Relaxed point defects in InAlN2 (Pna21)

Each is one defect in a periodic cell, named by the atoms that it adds and removes. Nearby atoms may have rearranged, and its site needn't be the most stable one. Unless it was free, the lattice is the bulk crystal's, which may come from another functional.

N in place of one In atom (Al16In15N33, charge -4), loosely relaxed in r2SCAN:
64
Lattice="-5.7141 -6.6458 5.3598 5.7141 -6.6458 5.3598 -5.7141 6.6458 5.3598" pbc="T T T"
In -0.498 -0.787 2.501
N -0.45 -3.996 4.603
N -3.194 0.681 4.559
N -3.474 -2.289 4.837
N -0.623 -1.014 4.783
In 3.378 -4.212 5.286
In -2.297 2.487 5.327
Al -5.291 4.151 5.336
In 0.429 -5.765 5.359
In -2.915 -4.34 5.406
Al 0.363 -2.496 5.358
Al -2.391 -0.849 5.35
In -5.2 0.782 5.364
Al -5.264 -2.525 5.465
N -5.315 -4.461 5.737
N 3.158 -7.34 7.229
N -2.477 -0.657 7.241
N -5.381 3.972 7.229
N -2.506 -7.349 7.261
N 0.335 -2.625 7.257
N -5.372 -2.418 7.367
N 0.592 -5.668 7.539
N 3.465 -4.326 7.457
N -5.132 1.012 7.545
N -2.255 2.337 7.534
N -2.291 -4.308 7.554
Al -6.019 -4.2 7.702
In -3.399 -9.159 8.024
In -0.495 -7.512 8.029
Al 2.431 -5.811 8.03
Al -0.452 -4.151 8.023
In -3.364 -2.456 8.044
Al -3.304 0.828 8.039
In 2.352 -9.16 8.058
Al -3.248 -5.849 8.135
N -5.057 -5.745 8.09
In -0.453 -0.749 8.137
Al -6.193 2.501 8.097
In -6.313 -0.734 8.176
N -8.632 0.547 9.704
N -0.403 -10.58 9.858
N -0.292 -4.056 9.905
N -6.096 -3.931 9.862
N -3.268 0.644 9.914
N -3.035 -5.97 10.002
N -3.486 -9.007 10.195
N -0.57 -7.658 10.204
N -9.165 -2.384 10.211
N -3.479 -2.373 10.214
N -0.706 -1.142 10.198
N -6.281 -0.987 10.332
In -5.19 -5.818 10.436
Al -2.386 -7.532 10.723
In -2.289 -4.111 10.691
Al -5.285 -2.515 10.72
Al -8.15 -0.85 10.721
Al -2.44 -0.862 10.703
N -2.511 -7.394 12.564
N -5.352 -2.67 12.605
N -5.092 -5.673 12.745
N -2.263 -4.285 12.836
Al -3.285 -5.841 13.32
In -3.359 -9.179 13.376
Al -6.104 -4.214 13.372

N in place of one In atom (Al16In15N33, charge +3, atomic moments summing to 0.7 μB), loosely relaxed in r2SCAN:
64
Lattice="-5.7141 -6.6458 5.3598 5.7141 -6.6458 5.3598 -5.7141 6.6458 5.3598" pbc="T T T"
N -2.257 2.343 2.149
In -0.577 -0.948 2.608
N -0.33 -4.032 4.564
N -3.186 0.72 4.583
N -3.713 -5.749 4.816
N -3.434 -2.295 4.819
N -0.56 -0.99 4.771
In -5.193 0.786 5.344
In 0.516 -5.837 5.376
In 3.422 -4.249 5.37
In -2.266 -3.979 5.383
Al 0.475 -2.511 5.362
Al -5.189 -2.418 5.435
Al -2.393 -0.793 5.352
In -2.317 2.513 5.37
Al -5.258 4.068 5.379
N -4.815 -5.231 5.483
N -4.965 -5.409 6.822
N 3.192 -7.306 7.242
N 0.335 -2.65 7.236
N -2.493 -0.684 7.232
N -2.543 -7.361 7.28
N -5.353 -2.554 7.272
N -5.338 3.97 7.254
N 0.595 -5.689 7.548
N -2.249 -4.256 7.508
N -5.108 0.975 7.515
N -8.007 2.334 7.591
N -2.207 2.339 7.617
Al -6.185 -4.053 7.945
In 2.317 -9.134 8.009
In -0.526 -7.483 8.03
Al -3.202 -5.789 7.955
In -0.51 -0.84 8.031
Al -3.284 0.82 8.038
Al -6.154 2.454 8.045
In -3.358 -9.179 8.089
Al 2.421 -5.793 8.065
Al -0.422 -4.165 8.051
In -3.362 -2.46 8.075
In -6.265 -0.77 8.057
N -3.239 -5.988 9.84
N -6.043 -4.033 9.833
N -0.383 -4.052 9.941
N -3.197 0.657 9.92
N -0.739 -1.243 10.144
N 0.046 -10.993 10.159
N -0.617 -7.7 10.206
N -3.514 -2.368 10.243
N -9.19 -2.344 10.19
N -6.429 -0.935 10.238
N -3.389 -9.063 10.256
Al -2.44 -7.49 10.738
In -5.212 -5.837 10.673
In -2.382 -4.179 10.719
Al -5.347 -2.495 10.717
Al -2.5 -0.865 10.734
Al -8.254 -0.854 10.804
N -5.401 -2.679 12.633
N -2.563 -7.277 12.662
N -5.153 -5.719 12.827
In -3.384 -9.15 13.365
Al -3.403 -5.766 13.399
Al -6.084 -4.242 13.397

N in place of one In atom (Al16In15N33, charge +1, atomic moments summing to 0.7 μB), loosely relaxed in r2SCAN:
64
Lattice="-5.7141 -6.6458 5.3598 5.7141 -6.6458 5.3598 -5.7141 6.6458 5.3598" pbc="T T T"
N -2.247 2.337 2.147
In -0.485 -0.794 2.359
N -0.34 -4.034 4.569
N -3.18 0.714 4.581
N -0.547 -0.982 4.668
N -3.666 -5.759 4.827
N -3.42 -2.293 4.836
Al 0.452 -2.491 5.339
Al -2.351 -0.802 5.324
In -5.188 0.767 5.348
Al -5.319 4.103 5.348
In 0.518 -5.838 5.372
In 3.457 -4.277 5.353
In -2.3 -4.033 5.379
Al -5.185 -2.461 5.428
In -2.326 2.518 5.368
N -4.861 -5.297 5.497
N -4.984 -5.444 6.907
N 3.162 -7.315 7.236
N 0.322 -2.627 7.231
N -2.459 -0.67 7.218
N -5.344 3.956 7.241
N -2.557 -7.355 7.28
N -5.35 -2.546 7.279
N 0.591 -5.685 7.544
N -2.241 -4.253 7.525
N -5.111 0.97 7.524
N -8.01 2.324 7.588
N -2.208 2.343 7.62
Al -6.155 -4.074 7.94
In 2.345 -9.123 8.021
In -0.536 -7.486 8.024
Al -3.234 -5.771 7.952
Al -3.28 0.814 8.034
Al -6.155 2.47 8.045
In -3.386 -9.18 8.085
Al 2.424 -5.806 8.059
Al -0.422 -4.156 8.054
In -3.344 -2.442 8.063
In -6.267 -0.777 8.065
In -0.511 -0.834 8.189
N -3.239 -5.987 9.847
N -6.046 -4.041 9.84
N -0.367 -4.097 9.943
N -3.216 0.643 9.913
N 0.03 -10.953 10.171
N -0.614 -7.722 10.205
N -9.203 -2.361 10.182
N -3.537 -2.363 10.234
N -6.452 -0.939 10.249
N -3.391 -9.072 10.261
N -0.685 -1.127 10.271
Al -2.439 -7.495 10.735
In -5.225 -5.864 10.685
In -2.376 -4.161 10.708
Al -5.352 -2.503 10.726
Al -2.445 -0.879 10.715
Al -8.307 -0.833 10.79
N -5.398 -2.684 12.647
N -2.563 -7.278 12.661
N -5.155 -5.721 12.838
In -3.393 -9.158 13.353
Al -3.411 -5.772 13.432
Al -6.081 -4.247 13.435

N in place of one In atom (Al16In15N33, charge -1, atomic moments summing to 0.7 μB), loosely relaxed in r2SCAN:
64
Lattice="-5.7141 -6.6458 5.3598 5.7141 -6.6458 5.3598 -5.7141 6.6458 5.3598" pbc="T T T"
N -2.24 2.33 2.14
In -0.49 -0.786 2.508
N -0.346 -4.03 4.563
N -3.175 0.699 4.575
N -0.581 -1.045 4.781
N -3.404 -2.31 4.855
N -4.892 -5.383 5.1
In 3.58 -4.271 5.323
In -5.19 0.743 5.344
Al -5.327 4.137 5.337
In 0.536 -5.803 5.371
In -2.334 -4.1 5.369
Al -5.176 -2.542 5.388
Al 0.45 -2.505 5.364
Al -2.353 -0.819 5.36
In -2.404 2.545 5.401
N -2.583 -7.302 7.246
N 3.17 -7.331 7.228
N 0.334 -2.651 7.244
N -2.498 -0.67 7.24
N -5.359 3.972 7.234
N -5.372 -2.657 7.255
N 0.595 -5.68 7.546
N -2.261 -4.299 7.536
N -5.116 0.958 7.527
N -7.984 2.362 7.531
N -2.239 2.359 7.606
In 2.338 -9.12 8.037
In -0.573 -7.454 8.028
Al 2.435 -5.814 8.045
In -3.359 -2.479 8.045
Al -3.284 0.826 8.05
Al -6.152 2.478 8.037
In -3.395 -9.137 8.073
Al -3.302 -5.795 8.114
N -5.127 -5.658 8.051
Al -0.431 -4.161 8.061
Al -6.158 -4.149 8.117
In -6.233 -0.835 8.059
In -0.487 -0.793 8.101
N 0.075 -10.894 9.866
N -0.32 -4.097 9.942
N -3.198 0.673 9.927
N -9.305 0.913 9.889
N -3.054 -5.98 9.988
N -6.176 -3.891 9.99
N -0.576 -7.758 10.207
N -9.225 -2.31 10.179
N -3.571 -2.34 10.212
N -0.741 -1.186 10.155
N -6.454 -0.866 10.238
N -3.378 -9.076 10.258
In -5.204 -5.826 10.448
In -2.334 -4.1 10.703
Al -2.446 -0.875 10.701
Al -8.336 -0.746 10.725
Al -2.387 -7.523 10.772
Al -5.386 -2.42 10.753
N -5.393 -2.604 12.634
N -2.517 -7.325 12.662
N -5.137 -5.698 12.683
Al -3.376 -5.766 13.29
Al -6.075 -4.216 13.301
In -3.382 -9.178 13.36

N in place of one In atom (Al16In15N33, charge -3, atomic moments summing to 0.7 μB), loosely relaxed in r2SCAN:
64
Lattice="-5.7141 -6.6458 5.3598 5.7141 -6.6458 5.3598 -5.7141 6.6458 5.3598" pbc="T T T"
In -0.501 -0.8 2.513
N -0.429 -4.003 4.598
N -3.194 0.684 4.566
N -3.447 -2.301 4.825
N -0.621 -1.014 4.787
In 3.308 -4.206 5.308
In -2.31 2.495 5.343
Al -5.295 4.157 5.339
In 0.439 -5.796 5.358
In -2.639 -4.265 5.357
Al -5.215 -2.465 5.432
Al 0.372 -2.487 5.363
Al -2.386 -0.838 5.353
In -5.2 0.791 5.358
N -5.388 -4.432 5.691
N 3.158 -7.337 7.231
N -2.484 -0.668 7.242
N -5.377 3.966 7.232
N -2.507 -7.345 7.254
N 0.335 -2.626 7.256
N -5.354 -2.493 7.318
N 0.593 -5.669 7.535
N -2.272 -4.308 7.539
N 3.452 -4.321 7.47
N -5.133 0.988 7.54
N -7.975 2.356 7.491
N -2.251 2.336 7.557
Al -6.066 -4.208 7.807
In 2.35 -9.157 8.031
In -3.396 -9.148 8.022
In -0.506 -7.494 8.016
Al 2.427 -5.813 8.037
Al -0.442 -4.151 8.032
In -3.348 -2.477 8.047
Al -3.303 0.819 8.04
Al -3.256 -5.841 8.108
N -5.068 -5.747 8.053
In -6.286 -0.78 8.135
In -0.457 -0.754 8.134
Al -6.181 2.49 8.08
N -8.727 0.596 9.767
N -0.416 -10.646 9.912
N -0.297 -4.055 9.911
N -6.106 -3.939 9.863
N -3.275 0.636 9.914
N -3.039 -5.969 9.985
N -3.49 -8.996 10.198
N -0.572 -7.669 10.194
N -9.17 -2.377 10.215
N -3.488 -2.377 10.215
N -0.705 -1.131 10.2
N -6.304 -0.991 10.292
In -5.182 -5.826 10.439
Al -2.393 -7.524 10.73
In -2.295 -4.119 10.698
Al -5.298 -2.514 10.719
Al -2.44 -0.865 10.705
Al -8.174 -0.83 10.715
N -2.506 -7.382 12.582
N -5.367 -2.663 12.611
N -5.094 -5.671 12.751
In -3.369 -9.17 13.389
Al -3.292 -5.834 13.352
Al -6.101 -4.213 13.364

Al in place of one N atom (Al17In16N31, charge +2), loosely relaxed in r2SCAN:
64
Lattice="-5.7141 -6.6458 5.3598 5.7141 -6.6458 5.3598 -5.7141 6.6458 5.3598" pbc="T T T"
N -2.418 2.28 2.293
In -0.469 -0.789 2.714
N -0.343 -3.992 4.601
N -3.233 0.652 4.639
N -3.351 -2.336 4.658
N -0.568 -0.958 4.868
In -5.167 -5.822 5.383
In 0.544 -5.766 5.379
In 3.28 -4.209 5.45
In -2.35 -4.108 5.394
Al 0.432 -2.476 5.399
Al -2.397 -0.848 5.372
In -5.207 0.779 5.423
In -2.396 2.492 5.371
Al -5.278 4.155 5.4
Al -6.095 -2.675 6.157
N -2.678 -7.306 7.281
N 3.256 -7.235 7.265
N 0.353 -2.627 7.273
N -2.472 -0.679 7.25
N -5.394 4.021 7.284
N 0.408 -9.254 7.524
N -7.886 2.241 7.494
N -2.252 2.356 7.545
N -5.149 -5.59 7.565
N 0.548 -5.636 7.561
N -2.328 -4.209 7.6
N -5.073 1.003 7.567
In 2.688 -9.174 7.76
In -0.676 -7.31 7.8
Al -3.259 0.825 8.043
In -3.404 -9.17 8.087
Al 2.335 -5.867 8.144
Al -3.346 -5.745 8.094
Al -0.456 -4.103 8.083
In -3.521 -2.371 8.148
In -0.516 -0.848 8.057
Al -6.113 2.474 8.078
Al -6.329 -4.264 8.157
In -6.042 -0.833 8.263
Al 0.653 -9.048 9.403
N -3.182 0.668 9.931
N -0.308 -10.595 9.965
N -3.169 -6.009 9.957
N -6.059 -3.983 10.007
N -0.301 -4.032 9.958
N -8.892 0.705 9.963
N -0.526 -7.798 10.247
N -9.176 -2.341 10.244
N -0.572 -0.962 10.235
N -3.446 -9.015 10.259
N -3.412 -2.371 10.452
N -6.312 -0.971 10.476
In -2.286 -4.207 10.676
Al -2.416 -7.517 10.768
In -5.173 -5.837 10.753
Al -8.196 -0.831 10.766
Al -2.377 -0.805 10.761
Al -5.253 -2.5 10.861
N -2.357 -7.374 12.676
N -5.06 -5.699 12.924
In -3.379 -9.135 13.434
Al -3.218 -5.844 13.44
Al -6.176 -4.276 13.393

Al in place of one N atom (Al17In16N31, charge +4), relaxed in r2SCAN:
64
Lattice="-5.7141 -6.6458 5.3598 5.7141 -6.6458 5.3598 -5.7141 6.6458 5.3598" pbc="T T T"
N -2.098 2.423 2.108
In -0.485 -0.927 2.59
N -2.878 0.864 4.411
N -0.311 -3.957 4.533
N -3.358 -2.246 4.729
N -0.519 -0.882 4.79
In -5.099 -5.992 5.216
In 3.197 -4.148 5.172
In 0.463 -5.814 5.275
Al 0.456 -2.44 5.348
Al -2.339 -0.766 5.309
In -5.109 0.874 5.31
Al -5.264 4.146 5.329
In -2.306 -4.051 5.36
In -2.429 2.683 5.641
Al -6 -3.873 6.843
N 3.236 -7.268 7.211
N -2.626 -7.226 7.232
N 0.367 -2.597 7.221
N -2.53 -0.662 7.192
N -5.316 3.972 7.208
N 0.351 -9.226 7.542
N 0.586 -5.577 7.451
N -2.326 -4.193 7.544
N -5.089 0.945 7.484
N -7.919 2.334 7.47
N -5.273 -5.474 7.611
N -2.264 2.393 7.757
In 2.497 -9.146 7.896
In -0.615 -7.286 7.917
Al 2.363 -5.784 7.908
Al -0.45 -4.084 8.009
In -3.535 -2.434 8.022
In -6.123 -0.934 8.018
In -0.57 -0.867 8.029
Al -6.115 2.463 8.016
In -3.39 -9.026 8.095
Al -3.364 -5.697 8.083
Al -3.299 0.815 8.052
Al -6.808 -5.03 8.901
N -3.186 -5.943 9.942
N -0.285 -4.007 9.883
N -3.231 0.64 9.919
Al 0.54 -8.965 9.983
N -8.819 0.755 9.954
N -0.549 -7.513 10.116
N -3.422 -8.921 10.245
N -9.17 -2.279 10.191
N -0.618 -1.012 10.206
N -0.302 -10.621 10.262
N -6.11 -4.077 10.274
N -3.482 -2.363 10.26
N -6.299 -1.021 10.264
In -2.282 -4.136 10.65
Al -2.353 -7.431 10.735
Al -8.12 -0.795 10.72
Al -2.437 -0.845 10.706
In -5.051 -5.861 10.944
Al -5.278 -2.505 10.855
N -2.411 -7.328 12.625
N -5.079 -5.688 13.097
In -3.356 -9.101 13.383
Al -3.185 -5.8 13.439
Al -6.135 -4.186 13.481

Al in place of one N atom (Al17In16N31, charge +6), loosely relaxed in r2SCAN:
64
Lattice="-5.7141 -6.6458 5.3598 5.7141 -6.6458 5.3598 -5.7141 6.6458 5.3598" pbc="T T T"
In -0.726 -1.111 2.633
N -3.18 0.686 4.484
N -0.37 -4.063 4.604
N -0.617 -1.038 4.745
N -3.49 -2.35 4.918
In -5.254 -5.87 4.983
In 0.506 -5.867 5.337
In -2.372 -4.172 5.339
In 3.303 -4.172 5.281
Al -5.352 -2.501 5.321
Al 0.407 -2.544 5.337
Al -2.424 -0.809 5.265
In -5.158 0.762 5.31
In -2.414 2.461 5.348
Al -5.21 4.125 5.347
N -2.429 -0.524 7.125
N -2.461 -7.458 7.197
N 3.086 -7.391 7.184
N -5.415 -2.655 7.216
N 0.234 -2.662 7.21
N -5.363 3.932 7.22
N 0.5 -5.696 7.508
N 3.338 -4.305 7.457
N -5.112 0.953 7.481
N -2.27 2.365 7.481
N -2.51 -4.257 7.672
In -3.399 -2.205 7.675
N -7.962 2.335 7.662
In -3.394 -9.182 8.047
In -0.418 -7.583 8.002
Al 2.346 -5.828 7.989
In -6.283 -0.749 8.003
Al -3.3 0.878 8.013
In 2.264 -9.21 8.097
Al -2.758 -6 8.113
Al -0.456 -4.16 8.059
Al -6.489 -3.82 8.071
In -0.561 -0.893 8.051
Al -6.108 2.422 8.106
Al -3.969 -4.154 9.234
N -5.81 -4.128 9.762
N -0.395 -10.66 9.902
N -3.285 -5.823 9.891
N -0.273 -4.035 9.909
N -3.216 0.625 9.879
N -8.913 0.654 9.959
N -3.458 -2.528 10.052
N -9.133 -2.381 10.142
N -3.496 -8.977 10.199
N -0.645 -7.623 10.167
N -6.316 -1.027 10.154
N -0.617 -1.046 10.245
Al -2.445 -7.511 10.722
Al -5.291 -2.455 10.718
Al -8.123 -0.891 10.678
Al -2.471 -0.894 10.659
In -5.298 -6.02 10.858
In -2.035 -4.103 10.979
N -5.359 -2.724 12.546
N -2.559 -7.324 12.575
N -5.138 -5.712 12.97
In -3.491 -9.117 13.328
Al -3.289 -5.835 13.42
Al -6.195 -4.175 13.368

Al in place of one N atom (Al17In16N31, charge -2), loosely relaxed in r2SCAN:
64
Lattice="-5.7141 -6.6458 5.3598 5.7141 -6.6458 5.3598 -5.7141 6.6458 5.3598" pbc="T T T"
In -0.628 -0.987 2.748
N -0.342 -4.017 4.586
N -3.198 0.649 4.578
N -3.473 -2.401 4.893
N -0.655 -1.047 5.013
In -5.239 -5.897 5.071
In 0.544 -5.799 5.398
In -2.362 -4.221 5.386
In 3.418 -4.134 5.38
Al -5.306 -2.525 5.381
Al 0.452 -2.511 5.389
Al -2.475 -0.873 5.415
In -5.194 0.8 5.39
In -2.43 2.5 5.4
Al -5.297 4.183 5.368
N 3.085 -7.39 7.223
N 0.398 -2.635 7.248
N -5.4 3.897 7.22
N -2.3 -7.364 7.276
N -5.477 -2.518 7.263
N -2.64 -0.715 7.276
Al -5.071 -5.678 7.483
N -2.071 -4.238 7.544
N -7.963 2.35 7.523
N -2.316 2.349 7.543
N 0.637 -5.672 7.56
N 3.296 -4.188 7.571
N -5.121 0.981 7.56
In -0.584 -0.84 7.851
In -3.417 -9.059 8.013
In -3.453 -2.615 8.02
In 2.331 -9.202 8.075
In -0.364 -7.522 8.067
Al 2.452 -5.814 8.054
Al -0.308 -4.128 8.073
Al -6.376 -3.918 8.148
In -6.259 -0.738 8.082
Al -3.316 0.836 8.081
Al -6.153 2.454 8.072
Al -2.898 -5.818 8.152
N -0.375 -10.596 9.807
N -8.831 0.651 9.794
N -0.26 -4.027 9.944
N -3.02 -5.928 10.033
N -6.185 -3.888 10.022
N -0.68 -1.09 10.022
N -3.188 0.701 9.958
N -3.448 -8.975 10.197
N -0.559 -7.638 10.215
N -3.482 -2.366 10.184
N -6.28 -0.933 10.234
N -9.179 -2.286 10.28
In -5.186 -5.807 10.424
Al -2.376 -7.508 10.746
In -2.269 -4.074 10.729
Al -2.436 -0.859 10.692
Al -5.282 -2.451 10.751
Al -8.107 -0.799 10.754
N -2.505 -7.334 12.594
N -5.327 -2.67 12.595
N -5.139 -5.671 12.774
Al -3.301 -5.806 13.302
Al -6.181 -4.161 13.315
In -3.419 -9.039 13.467

Al in place of one N atom (Al17In16N31, charge +3, atomic moments summing to 0.6 μB), loosely relaxed in r2SCAN:
64
Lattice="-5.7141 -6.6458 5.3598 5.7141 -6.6458 5.3598 -5.7141 6.6458 5.3598" pbc="T T T"
N -2.332 2.33 2.238
In -0.46 -0.798 2.712
N -0.341 -3.996 4.591
N -3.211 0.674 4.617
N -3.355 -2.335 4.665
N -0.569 -0.957 4.872
In -5.168 -5.837 5.379
In 0.54 -5.767 5.373
In 3.267 -4.207 5.395
In -2.344 -4.116 5.383
Al 0.431 -2.479 5.395
Al -2.4 -0.843 5.361
In -5.193 0.788 5.406
In -2.398 2.499 5.405
Al -5.278 4.152 5.395
Al -6.054 -2.631 6.185
N -2.51 -0.702 7.248
N -2.65 -7.313 7.28
N 3.265 -7.239 7.25
N 0.349 -2.627 7.269
N -5.389 4.012 7.279
N 0.407 -9.248 7.538
N -7.9 2.247 7.487
N -5.135 -5.583 7.562
N 0.58 -5.627 7.552
N -2.307 -4.237 7.583
N -5.093 0.971 7.566
N -2.263 2.347 7.576
In 2.698 -9.165 7.787
In -0.656 -7.29 7.816
Al -3.276 0.811 8.047
In -3.406 -9.162 8.085
Al -3.332 -5.756 8.091
Al 2.379 -5.837 8.115
Al -0.446 -4.107 8.078
In -3.482 -2.431 8.112
In -0.534 -0.855 8.055
Al -6.119 2.47 8.072
Al -6.298 -4.315 8.248
In -6.146 -0.784 8.256
Al 0.649 -9.035 9.417
N -3.193 0.658 9.927
N -0.311 -10.569 10.037
N -3.178 -6.003 9.955
N -0.305 -4.033 9.954
N -8.891 0.7 9.962
N -6.057 -4 10.06
N -9.172 -2.345 10.245
N -0.575 -0.968 10.229
N -3.445 -9.013 10.255
N -0.528 -7.785 10.268
N -3.433 -2.364 10.38
N -6.306 -0.982 10.435
In -2.292 -4.2 10.67
Al -2.381 -0.812 10.745
Al -2.428 -7.509 10.757
In -5.165 -5.854 10.788
Al -8.192 -0.836 10.765
Al -5.253 -2.503 10.875
N -2.405 -7.372 12.662
N -5.087 -5.694 12.957
In -3.396 -9.137 13.441
Al -3.244 -5.833 13.443
Al -6.189 -4.265 13.421

Al in place of one N atom (Al17In16N31, charge +1, atomic moments summing to 0.6 μB), loosely relaxed in r2SCAN:
64
Lattice="-5.7141 -6.6458 5.3598 5.7141 -6.6458 5.3598 -5.7141 6.6458 5.3598" pbc="T T T"
N -2.414 2.276 2.334
In -0.473 -0.805 2.722
N -0.356 -3.984 4.6
N -3.343 -2.329 4.62
N -3.236 0.645 4.644
N -0.568 -0.963 4.881
In -5.179 -5.81 5.401
In 0.57 -5.748 5.359
In -2.364 -4.106 5.405
Al 0.438 -2.481 5.407
Al -2.4 -0.849 5.376
In -5.209 0.765 5.447
In -2.393 2.491 5.354
Al -5.277 4.152 5.398
In 3.369 -4.159 5.499
Al -5.854 -2.658 6.277
N 3.262 -7.232 7.247
N -2.687 -7.337 7.287
N 0.354 -2.637 7.279
N -2.481 -0.683 7.256
N -5.402 4.013 7.281
N 0.403 -9.248 7.516
N -7.907 2.252 7.481
N -2.266 2.35 7.528
N -5.151 -5.635 7.589
N 0.576 -5.646 7.552
N -2.268 -4.286 7.593
N -5.086 1.007 7.595
In 2.678 -9.163 7.744
In -0.673 -7.301 7.763
In -3.411 -9.191 8.098
Al 2.346 -5.872 8.147
Al -3.338 -5.771 8.094
Al -6.305 -4.244 8.142
Al -0.433 -4.127 8.083
In -3.565 -2.435 8.051
In -0.522 -0.852 8.051
Al -3.267 0.821 8.055
Al -6.131 2.476 8.079
In -6.162 -0.831 8.246
Al 0.635 -9.046 9.402
N -0.289 -10.6 9.948
N -3.147 0.714 9.945
N -3.159 -6.02 9.954
N -6.053 -3.982 10.007
N -0.293 -4.041 9.963
N -8.909 0.711 9.963
N -9.176 -2.339 10.243
N -0.568 -0.966 10.231
N -3.444 -9.021 10.262
N -0.508 -7.804 10.289
N -3.425 -2.354 10.403
N -6.319 -0.943 10.511
In -5.162 -5.837 10.748
In -2.296 -4.198 10.65
Al -2.378 -0.796 10.738
Al -2.402 -7.533 10.787
Al -5.259 -2.485 10.844
Al -8.209 -0.824 10.772
N -2.487 -7.315 12.665
N -5.101 -5.683 12.913
In -3.365 -9.123 13.427
Al -3.275 -5.811 13.438
Al -6.198 -4.267 13.393

Al in place of one N atom (Al17In16N31, charge +5, atomic moments summing to 0.5 μB), loosely relaxed in r2SCAN:
64
Lattice="-5.7141 -6.6458 5.3598 5.7141 -6.6458 5.3598 -5.7141 6.6458 5.3598" pbc="T T T"
N -2.118 2.406 2.109
In -0.488 -0.935 2.59
N -2.891 0.861 4.42
N -0.305 -3.955 4.533
N -3.364 -2.253 4.744
N -0.522 -0.874 4.787
In 3.175 -4.144 5.139
In -5.085 -6.014 5.185
In 0.468 -5.799 5.303
Al 0.457 -2.433 5.345
Al -2.341 -0.77 5.302
In -5.101 0.875 5.294
Al -5.264 4.144 5.324
In -2.3 -4.053 5.353
In -2.432 2.688 5.637
Al -6.078 -4.016 6.777
N 3.234 -7.277 7.22
N -2.613 -7.224 7.228
N 0.364 -2.599 7.217
N -2.532 -0.652 7.19
N -5.312 3.979 7.201
N 0.349 -9.225 7.523
N 0.578 -5.593 7.465
N -2.313 -4.211 7.536
N -5.079 0.976 7.469
N -7.922 2.34 7.477
N -5.268 -5.487 7.616
N -2.269 2.399 7.759
In 2.489 -9.148 7.908
In -0.616 -7.299 7.939
Al 2.354 -5.797 7.914
Al -0.439 -4.09 8.014
In -0.548 -0.863 8.024
Al -6.116 2.488 8.017
In -3.393 -9.012 8.091
Al -3.358 -5.704 8.085
In -3.358 -2.427 8.092
In -6.204 -0.756 8.083
Al -3.301 0.826 8.057
Al -6.818 -5.051 8.919
N -3.178 -5.943 9.942
N -0.284 -4.01 9.883
N -3.241 0.633 9.919
N -8.808 0.756 9.947
Al 0.54 -8.972 9.971
N -0.543 -7.525 10.145
N -0.303 -10.63 10.243
N -3.424 -8.914 10.239
N -9.169 -2.276 10.186
N -0.621 -1.017 10.199
N -6.111 -4.072 10.265
N -3.473 -2.365 10.273
N -6.293 -1.016 10.263
Al -2.353 -7.435 10.733
In -2.266 -4.153 10.668
Al -8.123 -0.796 10.72
Al -2.429 -0.831 10.717
In -5.045 -5.858 10.931
Al -5.278 -2.508 10.853
N -2.439 -7.325 12.622
N -5.085 -5.683 13.088
In -3.363 -9.11 13.382
Al -3.201 -5.785 13.436
Al -6.14 -4.184 13.461

Al in place of one N atom (Al17In16N31, charge -1, atomic moments summing to 0.5 μB), loosely relaxed in r2SCAN:
64
Lattice="-5.7141 -6.6458 5.3598 5.7141 -6.6458 5.3598 -5.7141 6.6458 5.3598" pbc="T T T"
In -0.658 -0.987 2.757
N -0.337 -4.02 4.583
N -3.194 0.649 4.57
N -3.475 -2.397 4.887
In -5.244 -5.897 5.021
N -0.649 -1.051 5.011
In 0.539 -5.806 5.391
In -2.356 -4.208 5.371
In 3.4 -4.135 5.358
Al -5.304 -2.523 5.372
Al 0.457 -2.519 5.388
Al -2.474 -0.872 5.41
In -5.191 0.797 5.379
In -2.425 2.487 5.399
Al -5.294 4.178 5.364
N 3.085 -7.397 7.221
N 0.424 -2.644 7.249
N -5.396 3.926 7.228
N -2.391 -7.312 7.28
N -5.458 -2.536 7.262
N -2.628 -0.706 7.268
Al -5.061 -5.702 7.44
N -2.067 -4.208 7.536
N -5.121 0.985 7.549
N -7.965 2.354 7.53
N -2.315 2.35 7.54
N 0.626 -5.677 7.554
N 3.352 -4.234 7.556
In -0.577 -0.857 7.854
In -3.411 -9.082 8.019
Al 2.441 -5.831 8.049
In -3.432 -2.584 8.025
In 2.309 -9.2 8.072
In -0.411 -7.509 8.056
Al -0.302 -4.125 8.073
In -6.25 -0.734 8.083
Al -3.315 0.835 8.076
Al -6.151 2.463 8.069
Al -2.873 -5.747 8.197
Al -6.361 -3.873 8.18
N -0.384 -10.598 9.817
N -8.833 0.655 9.803
N -0.268 -4.031 9.946
N -3.037 -5.923 10.047
N -6.158 -3.927 10.023
N -0.679 -1.096 10.021
N -3.191 0.696 9.952
N -3.447 -8.971 10.195
N -0.566 -7.638 10.21
N -3.486 -2.365 10.187
N -6.29 -0.948 10.239
N -9.17 -2.302 10.272
In -5.182 -5.83 10.492
Al -2.375 -7.509 10.749
In -2.268 -4.063 10.746
Al -2.436 -0.861 10.69
Al -8.117 -0.798 10.747
Al -5.282 -2.459 10.754
N -2.496 -7.342 12.6
N -5.362 -2.657 12.599
N -5.135 -5.672 12.8
Al -3.29 -5.809 13.311
Al -6.188 -4.16 13.324
In -3.394 -9.062 13.46
